Relaxed structures from a DFT study of MeSO3H adsorbed on hydroxylated anatase TiO2(001), with 4.7 terminal OH per nm²

They can include metastable forms and reference structures, such as a clean host or a free molecule. Learned potentials proposed many of the starting structures, and made any amorphous part.

A slab (CH16O81STi36), relaxed in r2SCAN+rVV10 with the first 63 atoms held:
135
Lattice="11.3252 0 0 0 11.3252 0 0 0 33" pbc="T T F"
H 8.209 0.358 5
H 1.219 0.565 5.51
H 5.074 3.08 5.616
O 7.602 0.597 5.709
H 11.316 2.146 5.725
O 0.296 0.587 5.818
O 3.492 0.589 5.821
H 3.692 1.567 5.768
H 7.426 2.144 5.76
O 11.254 3.138 5.788
O 4.137 3.077 5.883
O 7.269 3.125 5.881
O 0.017 5.879 6.621
O 3.733 5.895 6.627
O 7.56 5.909 6.598
O 11.28 9.149 6.622
O 3.805 9.166 6.598
O 7.571 9.197 6.658
Ti 11.31 4.165 7.205
Ti 3.755 10.856 7.22
Ti 7.536 10.867 7.233
Ti 3.772 4.221 7.28
Ti 7.527 4.213 7.252
Ti 11.322 10.812 7.269
Ti -0.001 7.499 7.414
Ti 3.772 7.538 7.405
Ti 7.549 7.511 7.417
O 9.453 11.131 7.65
O 5.666 11.151 7.643
O 1.909 3.917 7.657
O 9.411 4.004 7.693
O 5.644 4.198 7.778
O 5.663 7.532 7.775
O 9.434 7.519 7.785
O 1.884 7.566 7.78
O 1.871 10.9 7.752
O 3.765 3.738 9.233
O 7.541 3.722 9.218
O 11.323 3.737 9.187
O 7.551 11.246 9.197
O 11.315 11.25 9.237
O 3.781 11.277 9.204
O 3.774 7.502 9.328
O 7.546 7.479 9.333
O 11.324 7.494 9.337
Ti 1.874 3.714 9.639
Ti 9.431 3.734 9.633
Ti 5.655 11.305 9.639
Ti 9.438 11.298 9.65
Ti 5.659 3.75 9.663
Ti 1.887 7.501 9.727
Ti 5.658 7.518 9.728
Ti 9.437 7.51 9.728
Ti 1.89 11.271 9.658
O 1.877 1.839 10.058
O 5.665 1.846 10.059
O 9.434 1.844 10.06
O 1.883 5.615 10.093
O 5.657 5.631 10.125
O 9.435 5.617 10.103
O 1.894 9.389 10.119
O 5.66 9.404 10.093
O 9.427 9.398 10.096
O 1.918 3.72 11.649
O 9.362 3.723 11.647
O 5.659 11.284 11.615
O 9.457 11.3 11.641
O 5.666 3.729 11.695
O 1.886 7.503 11.7
O 5.641 7.529 11.695
O 9.446 7.51 11.702
O 1.87 11.296 11.656
Ti 5.67 9.413 12.042
Ti 1.892 1.849 12.091
Ti 5.655 1.833 12.08
Ti 9.418 1.862 12.08
Ti 1.908 5.583 12.084
Ti 5.651 5.601 12.116
Ti 9.375 5.584 12.082
Ti 1.839 9.405 12.054
Ti 9.505 9.415 12.06
O 11.31 5.576 12.433
O 7.569 9.418 12.439
O 3.771 1.818 12.507
O 7.546 1.779 12.496
O 11.306 1.893 12.505
O 3.773 5.66 12.529
O 7.519 5.689 12.531
O 0.013 9.428 12.465
O 3.768 9.454 12.452
O 5.664 1.548 13.998
O 1.89 1.788 14.049
O 9.417 5.531 14.043
O 1.87 9.412 14.028
O 5.672 9.413 14.006
O 9.476 9.469 14.023
O 9.398 1.858 14.084
O 1.87 5.639 14.053
O 5.637 5.748 14.105
Ti 11.285 5.887 14.333
Ti 3.786 9.441 14.335
Ti 7.592 9.406 14.327
Ti 7.547 1.431 14.477
Ti 3.775 1.463 14.499
Ti 11.31 1.593 14.466
Ti 3.763 6.039 14.519
Ti 0.049 9.42 14.535
Ti 7.542 6.009 14.552
O 11.185 7.553 14.642
O 11.279 11.262 14.902
O 3.738 7.718 15.033
O 7.624 7.73 15.066
O 3.738 11.086 15.104
O 7.585 11.082 15.091
O 3.961 2.525 15.907
O 7.224 2.525 15.929
O 0.05 2.578 16.075
H 3.821 3.495 16.083
H 7.554 4.103 16.117
O 3.689 5.093 16.107
O 7.581 5.094 16.058
O 11.291 5.068 16.144
H 6.295 2.514 16.215
H 0.055 4.059 16.274
O 0.348 9.262 16.481
H 0.505 5.649 16.744
H 0.211 2.071 16.878
H 3.338 5.566 16.872
H 9.712 7.319 16.985
O 1.214 7.072 17.2
S 0.467 8.261 17.621
C 10.117 7.763 17.893
H 9.549 8.647 18.175
H 10.115 7.039 18.706
O 0.962 8.918 18.789

A slab (CH16O81STi36), relaxed in r2SCAN+rVV10 with the first 63 atoms held:
135
Lattice="11.3252 0 0 0 11.3252 0 0 0 33" pbc="T T F"
H 8.209 0.358 5
H 1.219 0.565 5.51
H 5.074 3.08 5.616
O 7.602 0.597 5.709
H 11.316 2.146 5.725
O 0.296 0.587 5.818
O 3.492 0.589 5.821
H 3.692 1.567 5.768
H 7.426 2.144 5.76
O 11.254 3.138 5.788
O 4.137 3.077 5.883
O 7.269 3.125 5.881
O 0.017 5.879 6.621
O 3.733 5.895 6.627
O 7.56 5.909 6.598
O 11.28 9.149 6.622
O 3.805 9.166 6.598
O 7.571 9.197 6.658
Ti 11.31 4.165 7.205
Ti 3.755 10.856 7.22
Ti 7.536 10.867 7.233
Ti 3.772 4.221 7.28
Ti 7.527 4.213 7.252
Ti 11.322 10.812 7.269
Ti -0.001 7.499 7.414
Ti 3.772 7.538 7.405
Ti 7.549 7.511 7.417
O 9.453 11.131 7.65
O 5.666 11.151 7.643
O 1.909 3.917 7.657
O 9.411 4.004 7.693
O 5.644 4.198 7.778
O 5.663 7.532 7.775
O 9.434 7.519 7.785
O 1.884 7.566 7.78
O 1.871 10.9 7.752
O 3.765 3.738 9.233
O 7.541 3.722 9.218
O 11.323 3.737 9.187
O 7.551 11.246 9.197
O 11.315 11.25 9.237
O 3.781 11.277 9.204
O 3.774 7.502 9.328
O 7.546 7.479 9.333
O 11.324 7.494 9.337
Ti 1.874 3.714 9.639
Ti 9.431 3.734 9.633
Ti 5.655 11.305 9.639
Ti 9.438 11.298 9.65
Ti 5.659 3.75 9.663
Ti 1.887 7.501 9.727
Ti 5.658 7.518 9.728
Ti 9.437 7.51 9.728
Ti 1.89 11.271 9.658
O 1.877 1.839 10.058
O 5.665 1.846 10.059
O 9.434 1.844 10.06
O 1.883 5.615 10.093
O 5.657 5.631 10.125
O 9.435 5.617 10.103
O 1.894 9.389 10.119
O 5.66 9.404 10.093
O 9.427 9.398 10.096
O 5.651 11.294 11.62
O 9.436 11.29 11.629
O 1.878 3.725 11.674
O 5.669 3.728 11.691
O 9.423 3.726 11.682
O 1.886 7.511 11.673
O 5.658 7.519 11.697
O 9.435 7.507 11.689
O 1.886 11.29 11.65
Ti 1.887 9.412 12.039
Ti 5.655 9.416 12.03
Ti 9.437 9.41 12.027
Ti 5.651 1.842 12.096
Ti 1.886 1.853 12.104
Ti 9.431 1.85 12.097
Ti 1.885 5.607 12.097
Ti 5.659 5.594 12.119
Ti 9.44 5.591 12.123
O 3.772 9.425 12.434
O 7.547 9.42 12.421
O 11.323 9.405 12.43
O 3.767 1.845 12.539
O 7.547 1.823 12.517
O 11.315 1.827 12.527
O 3.781 5.624 12.53
O 11.321 5.609 12.543
O 7.542 5.639 12.576
O 5.669 1.542 14.023
O 1.898 6.003 13.999
O 1.882 9.392 13.994
O 5.666 9.43 13.98
O 9.432 9.395 13.975
O 1.866 1.631 14.058
O 9.427 1.584 14.051
O 5.64 5.767 14.119
O 9.446 5.819 14.087
Ti 7.548 9.387 14.335
Ti 11.321 9.395 14.349
Ti 3.772 9.422 14.356
Ti 3.773 1.414 14.532
Ti 7.532 1.363 14.485
Ti 11.323 1.397 14.499
Ti 7.553 6.044 14.537
Ti 0.014 6.084 14.514
Ti 3.775 6.091 14.497
O 7.543 7.732 15.111
O 3.81 7.764 15.123
O 7.58 11.024 15.134
O 11.303 11.051 15.125
O 11.297 7.77 15.153
O 3.755 11.038 15.158
O 3.836 2.466 15.924
O 7.477 2.478 15.916
O 11.281 2.513 15.942
H 0.189 4.032 15.92
H 7.413 4.019 15.935
O 0.259 5.036 15.933
O 3.437 5.002 15.944
H 3.77 3.456 16.016
O 7.568 5.01 16.027
H 2.506 5.024 16.224
H 10.594 2.499 16.643
H 8.085 2.414 16.686
H 8.133 5.082 17.43
O 9.33 2.913 17.788
H 11.201 4.967 18.19
O 8.418 5.099 18.418
S 9.241 3.877 18.89
C 10.849 4.548 19.132
H 0.165 3.734 19.468
H 10.771 5.312 19.902
O 8.727 3.404 20.128

A slab (CH16O81STi36), relaxed in r2SCAN+rVV10 with the first 63 atoms held:
135
Lattice="11.3252 0 0 0 11.3252 0 0 0 33" pbc="T T F"
H 8.209 0.358 5
H 1.219 0.565 5.51
H 5.074 3.08 5.616
O 7.602 0.597 5.709
H 11.316 2.146 5.725
O 0.296 0.587 5.818
O 3.492 0.589 5.821
H 3.692 1.567 5.768
H 7.426 2.144 5.76
O 11.254 3.138 5.788
O 4.137 3.077 5.883
O 7.269 3.125 5.881
O 0.017 5.879 6.621
O 3.733 5.895 6.627
O 7.56 5.909 6.598
O 11.28 9.149 6.622
O 3.805 9.166 6.598
O 7.571 9.197 6.658
Ti 11.31 4.165 7.205
Ti 3.755 10.856 7.22
Ti 7.536 10.867 7.233
Ti 3.772 4.221 7.28
Ti 7.527 4.213 7.252
Ti 11.322 10.812 7.269
Ti -0.001 7.499 7.414
Ti 3.772 7.538 7.405
Ti 7.549 7.511 7.417
O 9.453 11.131 7.65
O 5.666 11.151 7.643
O 1.909 3.917 7.657
O 9.411 4.004 7.693
O 5.644 4.198 7.778
O 5.663 7.532 7.775
O 9.434 7.519 7.785
O 1.884 7.566 7.78
O 1.871 10.9 7.752
O 3.765 3.738 9.233
O 7.541 3.722 9.218
O 11.323 3.737 9.187
O 7.551 11.246 9.197
O 11.315 11.25 9.237
O 3.781 11.277 9.204
O 3.774 7.502 9.328
O 7.546 7.479 9.333
O 11.324 7.494 9.337
Ti 1.874 3.714 9.639
Ti 9.431 3.734 9.633
Ti 5.655 11.305 9.639
Ti 9.438 11.298 9.65
Ti 5.659 3.75 9.663
Ti 1.887 7.501 9.727
Ti 5.658 7.518 9.728
Ti 9.437 7.51 9.728
Ti 1.89 11.271 9.658
O 1.877 1.839 10.058
O 5.665 1.846 10.059
O 9.434 1.844 10.06
O 1.883 5.615 10.093
O 5.657 5.631 10.125
O 9.435 5.617 10.103
O 1.894 9.389 10.119
O 5.66 9.404 10.093
O 9.427 9.398 10.096
O 5.654 11.279 11.593
O 9.454 11.297 11.645
O 1.921 3.725 11.655
O 5.667 3.72 11.694
O 9.396 3.728 11.666
O 1.864 7.51 11.681
O 5.659 7.525 11.702
O 9.431 7.508 11.69
O 1.853 11.294 11.668
Ti 5.636 9.408 12.033
Ti 9.448 9.414 12.037
Ti 5.658 1.82 12.061
Ti 1.894 1.87 12.097
Ti 9.45 1.874 12.088
Ti 1.889 5.607 12.092
Ti 5.669 5.586 12.117
Ti 9.428 5.6 12.119
Ti 1.831 9.412 12.065
O 3.746 9.423 12.446
O 7.537 9.415 12.431
O 3.786 1.822 12.51
O 7.552 1.815 12.497
O 11.323 1.895 12.511
O 11.322 5.554 12.515
O 3.792 5.653 12.512
O 11.299 9.37 12.49
O 7.536 5.637 12.566
O 5.684 1.339 13.951
O 1.911 5.887 13.998
O 1.849 9.382 14.024
O 9.419 9.401 13.99
O 5.649 9.507 13.995
O 1.92 1.828 14.071
O 9.407 1.76 14.083
O 5.639 5.732 14.121
O 9.442 5.789 14.065
Ti 7.514 9.384 14.332
Ti 7.541 1.399 14.437
Ti 3.725 9.43 14.351
Ti 3.795 1.423 14.488
Ti 0.022 1.543 14.498
Ti 0.017 5.954 14.491
Ti 3.783 6.071 14.479
Ti 11.258 9.364 14.463
Ti 7.558 6.027 14.555
O 0.077 11.197 14.877
O 0.043 7.651 15.031
O 3.813 7.756 15.086
O 7.516 7.76 15.099
O 3.687 11.073 15.144
O 7.673 11.042 15.201
O 4.197 2.523 15.838
O 7.127 2.528 15.808
H 3.929 3.487 15.94
O 0.216 4.913 15.914
O 3.46 4.967 15.935
H 6.16 2.568 15.986
O 7.613 5.067 16.028
O 11.316 2.374 16.143
H 0.086 3.951 16.143
H 7.549 4.08 16.078
H 2.519 4.93 16.178
H 8.496 11.121 16.415
O 10.472 9.485 16.591
H 0.042 1.793 16.921
O 9.009 0.013 17.296
S 10.266 10.507 17.61
O 0.022 0.075 17.912
H 8.98 8.986 18.842
C 9.817 9.641 19.073
H 10.685 9.063 19.381
H 9.55 10.375 19.829

A slab (CH16O81STi36), relaxed in r2SCAN+rVV10 with the first 63 atoms held:
135
Lattice="11.3252 0 0 0 11.3252 0 0 0 33" pbc="T T F"
H 8.209 0.358 5
H 1.219 0.565 5.51
H 5.074 3.08 5.616
O 7.602 0.597 5.709
H 11.316 2.146 5.725
O 0.296 0.587 5.818
O 3.492 0.589 5.821
H 3.692 1.567 5.768
H 7.426 2.144 5.76
O 11.254 3.138 5.788
O 4.137 3.077 5.883
O 7.269 3.125 5.881
O 0.017 5.879 6.621
O 3.733 5.895 6.627
O 7.56 5.909 6.598
O 11.28 9.149 6.622
O 3.805 9.166 6.598
O 7.571 9.197 6.658
Ti 11.31 4.165 7.205
Ti 3.755 10.856 7.22
Ti 7.536 10.867 7.233
Ti 3.772 4.221 7.28
Ti 7.527 4.213 7.252
Ti 11.322 10.812 7.269
Ti -0.001 7.499 7.414
Ti 3.772 7.538 7.405
Ti 7.549 7.511 7.417
O 9.453 11.131 7.65
O 5.666 11.151 7.643
O 1.909 3.917 7.657
O 9.411 4.004 7.693
O 5.644 4.198 7.778
O 5.663 7.532 7.775
O 9.434 7.519 7.785
O 1.884 7.566 7.78
O 1.871 10.9 7.752
O 3.765 3.738 9.233
O 7.541 3.722 9.218
O 11.323 3.737 9.187
O 7.551 11.246 9.197
O 11.315 11.25 9.237
O 3.781 11.277 9.204
O 3.774 7.502 9.328
O 7.546 7.479 9.333
O 11.324 7.494 9.337
Ti 1.874 3.714 9.639
Ti 9.431 3.734 9.633
Ti 5.655 11.305 9.639
Ti 9.438 11.298 9.65
Ti 5.659 3.75 9.663
Ti 1.887 7.501 9.727
Ti 5.658 7.518 9.728
Ti 9.437 7.51 9.728
Ti 1.89 11.271 9.658
O 1.877 1.839 10.058
O 5.665 1.846 10.059
O 9.434 1.844 10.06
O 1.883 5.615 10.093
O 5.657 5.631 10.125
O 9.435 5.617 10.103
O 1.894 9.389 10.119
O 5.66 9.404 10.093
O 9.427 9.398 10.096
O 5.654 11.291 11.616
O 9.438 11.29 11.628
O 1.88 3.726 11.675
O 5.673 3.729 11.692
O 9.421 3.728 11.682
O 1.888 7.511 11.671
O 5.656 7.518 11.698
O 9.437 7.508 11.69
O 1.882 11.29 11.65
Ti 1.886 9.412 12.04
Ti 5.652 9.414 12.029
Ti 9.44 9.411 12.027
Ti 5.651 1.837 12.097
Ti 1.883 1.853 12.107
Ti 9.434 1.851 12.099
Ti 1.886 5.608 12.096
Ti 5.659 5.59 12.118
Ti 9.445 5.591 12.121
O 3.771 9.427 12.435
O 7.547 9.419 12.421
O 11.322 9.402 12.433
O 7.547 1.832 12.525
O 11.315 1.841 12.535
O 3.767 1.851 12.536
O 3.784 5.62 12.535
O 11.322 5.606 12.543
O 7.542 5.645 12.576
O 5.665 1.496 14.008
O 9.427 1.568 14.044
O 1.901 6.028 13.992
O 1.882 9.39 13.995
O 5.666 9.429 13.979
O 9.43 9.412 13.978
O 1.871 1.611 14.054
O 5.645 5.757 14.127
O 9.445 5.824 14.087
Ti 7.547 9.391 14.331
Ti 3.771 9.417 14.359
Ti 11.322 9.398 14.354
Ti 3.775 1.401 14.525
Ti 7.538 1.36 14.487
Ti 11.321 1.398 14.514
Ti 7.555 6.049 14.528
Ti 0.017 6.089 14.516
Ti 3.773 6.088 14.498
O 7.545 7.735 15.105
O 3.819 7.761 15.13
O 7.564 11.028 15.145
O 11.309 11.055 15.139
O 11.291 7.781 15.158
O 3.754 11.028 15.168
O 3.859 2.462 15.912
O 7.458 2.492 15.899
O 11.281 2.513 15.942
H 0.161 4.037 15.945
H 7.437 4.019 15.921
O 0.271 5.036 15.913
O 3.414 4.993 15.934
H 3.765 3.45 16.001
O 7.597 5.009 16.033
H 2.478 5.008 16.206
H 10.841 2.409 16.816
H 7.442 2.327 16.866
H 8.428 4.966 17.189
O 9.054 4.877 18.042
O 10.177 2.717 18.367
O 7.731 2.865 18.536
S 9.017 3.502 18.724
C 9.187 3.955 20.414
H 10.113 4.516 20.521
H 8.327 4.556 20.697
H 9.227 3.033 20.989

A slab (CH16O81STi36), relaxed in r2SCAN+rVV10 with the first 63 atoms held:
135
Lattice="11.3252 0 0 0 11.3252 0 0 0 33" pbc="T T F"
H 8.209 0.358 5
H 1.219 0.565 5.51
H 5.074 3.08 5.616
O 7.602 0.597 5.709
H 11.316 2.146 5.725
O 0.296 0.587 5.818
O 3.492 0.589 5.821
H 3.692 1.567 5.768
H 7.426 2.144 5.76
O 11.254 3.138 5.788
O 4.137 3.077 5.883
O 7.269 3.125 5.881
O 0.017 5.879 6.621
O 3.733 5.895 6.627
O 7.56 5.909 6.598
O 11.28 9.149 6.622
O 3.805 9.166 6.598
O 7.571 9.197 6.658
Ti 11.31 4.165 7.205
Ti 3.755 10.856 7.22
Ti 7.536 10.867 7.233
Ti 3.772 4.221 7.28
Ti 7.527 4.213 7.252
Ti 11.322 10.812 7.269
Ti -0.001 7.499 7.414
Ti 3.772 7.538 7.405
Ti 7.549 7.511 7.417
O 9.453 11.131 7.65
O 5.666 11.151 7.643
O 1.909 3.917 7.657
O 9.411 4.004 7.693
O 5.644 4.198 7.778
O 5.663 7.532 7.775
O 9.434 7.519 7.785
O 1.884 7.566 7.78
O 1.871 10.9 7.752
O 3.765 3.738 9.233
O 7.541 3.722 9.218
O 11.323 3.737 9.187
O 7.551 11.246 9.197
O 11.315 11.25 9.237
O 3.781 11.277 9.204
O 3.774 7.502 9.328
O 7.546 7.479 9.333
O 11.324 7.494 9.337
Ti 1.874 3.714 9.639
Ti 9.431 3.734 9.633
Ti 5.655 11.305 9.639
Ti 9.438 11.298 9.65
Ti 5.659 3.75 9.663
Ti 1.887 7.501 9.727
Ti 5.658 7.518 9.728
Ti 9.437 7.51 9.728
Ti 1.89 11.271 9.658
O 1.877 1.839 10.058
O 5.665 1.846 10.059
O 9.434 1.844 10.06
O 1.883 5.615 10.093
O 5.657 5.631 10.125
O 9.435 5.617 10.103
O 1.894 9.389 10.119
O 5.66 9.404 10.093
O 9.427 9.398 10.096
O 1.813 3.724 11.645
O 5.633 11.296 11.641
O 9.427 11.281 11.632
O 5.723 3.728 11.665
O 9.426 3.719 11.678
O 1.898 7.508 11.678
O 5.642 7.51 11.701
O 9.444 7.51 11.69
O 1.922 11.293 11.667
Ti 9.444 9.407 12.041
Ti 1.856 1.874 12.066
Ti 5.687 1.863 12.069
Ti 9.423 1.852 12.077
Ti 1.857 5.615 12.085
Ti 5.676 5.602 12.111
Ti 9.435 5.598 12.118
Ti 1.954 9.413 12.067
Ti 5.608 9.418 12.052
O 3.762 1.897 12.449
O 0.024 9.396 12.443
O 7.536 9.365 12.431
O 11.312 1.747 12.498
O 7.553 1.763 12.482
O 3.773 5.543 12.492
O 11.305 5.627 12.516
O 3.781 9.367 12.484
O 7.547 5.649 12.561
O 5.678 1.856 14.039
O 1.874 5.9 13.981
O 1.92 9.379 14.048
O 5.647 9.438 14.023
O 9.441 9.421 13.989
O 9.424 1.743 14.052
O 1.851 1.969 14.075
O 5.639 5.631 14.101
O 9.451 5.773 14.083
Ti 0.027 9.408 14.331
Ti 7.545 9.354 14.315
Ti 3.776 1.62 14.369
Ti 3.77 5.907 14.432
Ti 7.559 1.431 14.486
Ti 0.011 1.485 14.477
Ti 0.004 6.064 14.515
Ti 3.802 9.373 14.543
Ti 7.554 5.976 14.553
O 3.696 11.29 14.647
O 3.808 7.585 14.93
O 0.029 11.131 15.026
O 7.559 11.085 14.988
O 7.523 7.707 15.084
O 11.303 7.767 15.111
O 3.33 4.789 15.884
O 0.263 5.037 15.946
O 11.111 2.517 16.009
H 0.081 4.056 16.026
O 7.577 4.948 15.981
O 7.586 2.332 16.114
H 7.55 3.968 16.129
H 2.378 4.881 16.08
O 3.862 2.379 16.192
H 3.647 3.37 16.285
H 10.244 2.439 16.431
O 4.019 9.584 16.527
H 7.032 1.884 16.773
H 3.586 1.753 16.919
O 5.672 11.273 17.186
S 4.39 10.686 17.495
O 3.297 0.314 17.661
H 5.3 9.04 18.892
C 4.523 9.791 19.009
H 3.563 9.327 19.22
H 4.787 10.505 19.787

A slab (CH16O81STi36), relaxed in r2SCAN+rVV10 with the first 63 atoms held:
135
Lattice="11.3252 0 0 0 11.3252 0 0 0 33" pbc="T T F"
H 8.209 0.358 5
H 1.219 0.565 5.51
H 5.074 3.08 5.616
O 7.602 0.597 5.709
H 11.316 2.146 5.725
O 0.296 0.587 5.818
O 3.492 0.589 5.821
H 3.692 1.567 5.768
H 7.426 2.144 5.76
O 11.254 3.138 5.788
O 4.137 3.077 5.883
O 7.269 3.125 5.881
O 0.017 5.879 6.621
O 3.733 5.895 6.627
O 7.56 5.909 6.598
O 11.28 9.149 6.622
O 3.805 9.166 6.598
O 7.571 9.197 6.658
Ti 11.31 4.165 7.205
Ti 3.755 10.856 7.22
Ti 7.536 10.867 7.233
Ti 3.772 4.221 7.28
Ti 7.527 4.213 7.252
Ti 11.322 10.812 7.269
Ti -0.001 7.499 7.414
Ti 3.772 7.538 7.405
Ti 7.549 7.511 7.417
O 9.453 11.131 7.65
O 5.666 11.151 7.643
O 1.909 3.917 7.657
O 9.411 4.004 7.693
O 5.644 4.198 7.778
O 5.663 7.532 7.775
O 9.434 7.519 7.785
O 1.884 7.566 7.78
O 1.871 10.9 7.752
O 3.765 3.738 9.233
O 7.541 3.722 9.218
O 11.323 3.737 9.187
O 7.551 11.246 9.197
O 11.315 11.25 9.237
O 3.781 11.277 9.204
O 3.774 7.502 9.328
O 7.546 7.479 9.333
O 11.324 7.494 9.337
Ti 1.874 3.714 9.639
Ti 9.431 3.734 9.633
Ti 5.655 11.305 9.639
Ti 9.438 11.298 9.65
Ti 5.659 3.75 9.663
Ti 1.887 7.501 9.727
Ti 5.658 7.518 9.728
Ti 9.437 7.51 9.728
Ti 1.89 11.271 9.658
O 1.877 1.839 10.058
O 5.665 1.846 10.059
O 9.434 1.844 10.06
O 1.883 5.615 10.093
O 5.657 5.631 10.125
O 9.435 5.617 10.103
O 1.894 9.389 10.119
O 5.66 9.404 10.093
O 9.427 9.398 10.096
O 1.93 3.716 11.644
O 5.644 11.29 11.623
O 9.443 11.293 11.634
O 5.659 3.726 11.69
O 9.366 3.72 11.653
O 1.875 7.506 11.704
O 5.648 7.529 11.696
O 9.457 7.509 11.701
O 1.869 11.3 11.656
Ti 5.658 9.416 12.041
Ti 5.641 1.842 12.086
Ti 1.891 1.851 12.087
Ti 9.4 1.852 12.07
Ti 1.92 5.582 12.081
Ti 5.662 5.603 12.113
Ti 9.405 5.581 12.094
Ti 1.829 9.405 12.059
Ti 9.494 9.407 12.054
O 0.002 5.567 12.439
O 7.563 9.403 12.434
O 3.755 9.45 12.444
O 3.761 1.801 12.539
O 7.524 1.762 12.474
O 11.308 1.88 12.487
O 3.787 5.667 12.505
O 7.537 5.678 12.537
O 0 9.449 12.47
O 5.672 1.668 14.046
O 9.382 1.792 14.032
O 1.9 5.612 14.039
O 5.661 9.441 13.994
O 9.46 9.449 14.027
O 1.86 9.461 14.037
O 1.864 1.862 14.084
O 9.447 5.577 14.055
O 5.645 5.718 14.098
Ti 7.568 9.381 14.321
Ti 3.761 9.462 14.326
Ti 11.321 1.623 14.435
Ti 0.008 5.902 14.354
Ti 7.542 1.406 14.461
Ti 3.772 1.502 14.538
Ti 3.787 6.038 14.506
Ti 7.557 5.994 14.543
Ti 0.01 9.463 14.529
O 11.292 7.569 14.632
O 11.274 11.28 14.902
O 3.765 7.732 14.971
O 7.576 7.718 15.059
O 3.752 11.119 15.106
O 7.548 11.072 15.076
O 7.54 2.439 16.018
O 3.869 2.539 15.963
O 11.016 2.716 15.955
O 7.585 5.032 16.017
H 3.781 3.519 16.116
H 7.597 4.04 16.071
O 3.686 5.134 16.113
O 0.11 5.172 16.192
H 10.11 2.586 16.271
H 11.268 4.178 16.302
O 0.178 9.297 16.517
H 6.788 2.262 16.6
H 3.115 5.571 16.762
H 11.123 5.795 16.907
O 1.862 7.649 17.2
S 0.563 8.204 17.493
O 10.813 7.228 17.647
H 1.412 9.878 18.896
C 0.655 9.105 19.007
H 11.005 9.541 19.208
H 0.932 8.4 19.788

A slab (CH16O81STi36), relaxed in r2SCAN+rVV10 with the first 63 atoms held:
135
Lattice="11.3252 0 0 0 11.3252 0 0 0 33" pbc="T T F"
H 8.209 0.358 5
H 1.219 0.565 5.51
H 5.074 3.08 5.616
O 7.602 0.597 5.709
H 11.316 2.146 5.725
O 0.296 0.587 5.818
O 3.492 0.589 5.821
H 3.692 1.567 5.768
H 7.426 2.144 5.76
O 11.254 3.138 5.788
O 4.137 3.077 5.883
O 7.269 3.125 5.881
O 0.017 5.879 6.621
O 3.733 5.895 6.627
O 7.56 5.909 6.598
O 11.28 9.149 6.622
O 3.805 9.166 6.598
O 7.571 9.197 6.658
Ti 11.31 4.165 7.205
Ti 3.755 10.856 7.22
Ti 7.536 10.867 7.233
Ti 3.772 4.221 7.28
Ti 7.527 4.213 7.252
Ti 11.322 10.812 7.269
Ti -0.001 7.499 7.414
Ti 3.772 7.538 7.405
Ti 7.549 7.511 7.417
O 9.453 11.131 7.65
O 5.666 11.151 7.643
O 1.909 3.917 7.657
O 9.411 4.004 7.693
O 5.644 4.198 7.778
O 5.663 7.532 7.775
O 9.434 7.519 7.785
O 1.884 7.566 7.78
O 1.871 10.9 7.752
O 3.765 3.738 9.233
O 7.541 3.722 9.218
O 11.323 3.737 9.187
O 7.551 11.246 9.197
O 11.315 11.25 9.237
O 3.781 11.277 9.204
O 3.774 7.502 9.328
O 7.546 7.479 9.333
O 11.324 7.494 9.337
Ti 1.874 3.714 9.639
Ti 9.431 3.734 9.633
Ti 5.655 11.305 9.639
Ti 9.438 11.298 9.65
Ti 5.659 3.75 9.663
Ti 1.887 7.501 9.727
Ti 5.658 7.518 9.728
Ti 9.437 7.51 9.728
Ti 1.89 11.271 9.658
O 1.877 1.839 10.058
O 5.665 1.846 10.059
O 9.434 1.844 10.06
O 1.883 5.615 10.093
O 5.657 5.631 10.125
O 9.435 5.617 10.103
O 1.894 9.389 10.119
O 5.66 9.404 10.093
O 9.427 9.398 10.096
O 1.868 3.716 11.634
O 1.92 11.297 11.649
O 5.615 11.286 11.628
O 9.426 11.288 11.63
O 5.718 3.731 11.672
O 9.381 3.722 11.66
O 1.877 7.505 11.712
O 5.63 7.526 11.701
O 9.469 7.518 11.702
Ti 1.932 1.848 12.053
Ti 5.657 1.849 12.055
Ti 9.366 1.852 12.051
Ti 1.901 5.578 12.095
Ti 5.675 5.603 12.114
Ti 9.421 5.592 12.106
Ti 1.874 9.399 12.066
Ti 5.606 9.412 12.067
Ti 9.479 9.409 12.063
O 7.535 1.724 12.444
O 11.306 1.801 12.439
O 7.543 9.405 12.446
O 3.777 1.879 12.473
O 3.783 5.601 12.484
O 11.318 5.6 12.474
O 7.555 5.706 12.536
O 3.748 9.43 12.506
O 0.005 9.494 12.49
O 5.687 1.77 13.994
O 1.89 1.892 14.04
O 9.363 1.851 14.043
O 1.894 5.539 14.049
O 5.635 9.423 14.033
O 1.871 9.508 14.027
O 9.455 9.453 14.04
O 5.664 5.638 14.087
O 9.441 5.594 14.091
Ti 0.011 1.723 14.301
Ti 7.533 9.395 14.32
Ti -0.001 5.869 14.421
Ti 7.539 1.441 14.46
Ti 3.804 1.613 14.48
Ti 3.78 5.934 14.481
Ti 0.005 9.531 14.474
Ti 3.725 9.472 14.468
Ti 7.55 6 14.551
O 11.318 7.575 14.614
O 3.783 7.616 14.821
O 11.259 0.027 14.891
O 3.853 11.244 14.935
O 11.167 3.474 15.139
O 7.561 7.723 15.063
O 7.534 11.097 15.053
H 10.241 3.572 15.403
O 7.331 2.478 15.991
O 3.935 2.574 15.979
H 7.542 4.07 16.106
O 7.59 5.061 16.05
H 3.846 3.541 16.188
O 3.685 5.136 16.17
H 6.419 2.444 16.322
O 0.313 5.64 16.465
O 0.589 9.326 16.487
O 3.036 9.426 16.534
H 0.69 4.764 16.62
H 3.691 5.725 16.932
H 0.886 6.337 16.879
S 1.826 8.917 17.188
O 1.876 7.49 17.477
H 1.731 10.828 18.53
C 1.756 9.76 18.731
H 0.856 9.437 19.25
H 2.647 9.492 19.296
